Relaxed surfaces of Pd3Te4 (C2/m)

Miller indices refer to the conventional cell with roughly a = 13.2 Å, b = 4.2 Å, c = 7.0 Å, beta = 121.5°. A slab's termination, or an adsorbate's site, needn't be the most stable one. Unless it was free, the lattice is the bulk crystal's, which may come from another functional.

A (100) slab with H added as an adsorbate (HPd12Te16), relaxed in RPBE with the first 20 atoms held:
29
Lattice="4.2536 7.1043 0 -4.2536 7.1043 0 0 0 25.4529" pbc="T T F"
Te 0 4.848 7.203
Te -2.127 8.401 7.207
Te 2.127 8.401 7.207
Te 0 11.952 7.203
Pd 0 0.142 8.514
Pd -2.127 3.697 8.511
Pd 2.127 3.697 8.511
Pd 0 7.247 8.514
Te 0 2.528 9.96
Te -2.127 6.08 9.957
Te 2.127 6.08 9.957
Te 0 9.633 9.96
Pd 0 0.138 11.477
Pd -2.127 3.688 11.476
Pd 2.127 3.688 11.476
Pd 0 7.242 11.477
Te 0 4.851 12.996
Te -2.127 8.402 12.993
Te 2.127 8.402 12.993
Te 0 11.955 12.996
Pd 2.118 3.684 14.441
Pd 0.028 7.261 14.419
Pd 4.182 7.218 14.474
Pd 2.07 10.738 14.481
Te 0 2.535 15.746
H -1.138 6.642 15.666
Te 2.052 6.068 15.769
Te -0.054 9.593 15.773
Te -2.677 5.771 16.108

A (100) slab with H added as an adsorbate (HPd12Te16), relaxed in RPBE with the first 20 atoms held:
29
Lattice="4.2536 7.1043 0 -4.2536 7.1043 0 0 0 25.4529" pbc="T T F"
Te 0 4.848 7.203
Te -2.127 8.401 7.207
Te 2.127 8.401 7.207
Te 0 11.952 7.203
Pd 0 0.142 8.514
Pd -2.127 3.697 8.511
Pd 2.127 3.697 8.511
Pd 0 7.247 8.514
Te 0 2.528 9.96
Te -2.127 6.08 9.957
Te 2.127 6.08 9.957
Te 0 9.633 9.96
Pd 0 0.138 11.477
Pd -2.127 3.688 11.476
Pd 2.127 3.688 11.476
Pd 0 7.242 11.477
Te 0 4.851 12.996
Te -2.127 8.402 12.993
Te 2.127 8.402 12.993
Te 0 11.955 12.996
Pd 0.017 0.145 14.344
Pd -2.152 3.675 14.448
Pd 2.048 3.637 14.494
Pd -0.103 7.208 14.487
Te -0.079 2.418 15.75
Te -0.028 9.631 15.744
Te -2.272 6.074 15.755
Te 1.781 5.918 16.029
H 0.691 5.257 17.167

A (100) slab with H added as an adsorbate (HPd12Te16), relaxed in RPBE with the first 20 atoms held:
29
Lattice="4.2536 7.1043 0 -4.2536 7.1043 0 0 0 25.4529" pbc="T T F"
Te 0 4.848 7.203
Te -2.127 8.401 7.207
Te 2.127 8.401 7.207
Te 0 11.952 7.203
Pd 0 0.142 8.514
Pd -2.127 3.697 8.511
Pd 2.127 3.697 8.511
Pd 0 7.247 8.514
Te 0 2.528 9.96
Te -2.127 6.08 9.957
Te 2.127 6.08 9.957
Te 0 9.633 9.96
Pd 0 0.138 11.477
Pd -2.127 3.688 11.476
Pd 2.127 3.688 11.476
Pd 0 7.242 11.477
Te 0 4.851 12.996
Te -2.127 8.402 12.993
Te 2.127 8.402 12.993
Te 0 11.955 12.996
Pd 0 0.075 14.478
Pd -2.194 3.696 14.475
Pd 2.194 3.696 14.475
Pd 0 7.233 14.473
Te 0 2.487 15.784
Te -2.12 6.074 15.773
Te 2.12 6.074 15.773
Te 0 9.618 15.792
H 0 2.215 17.482
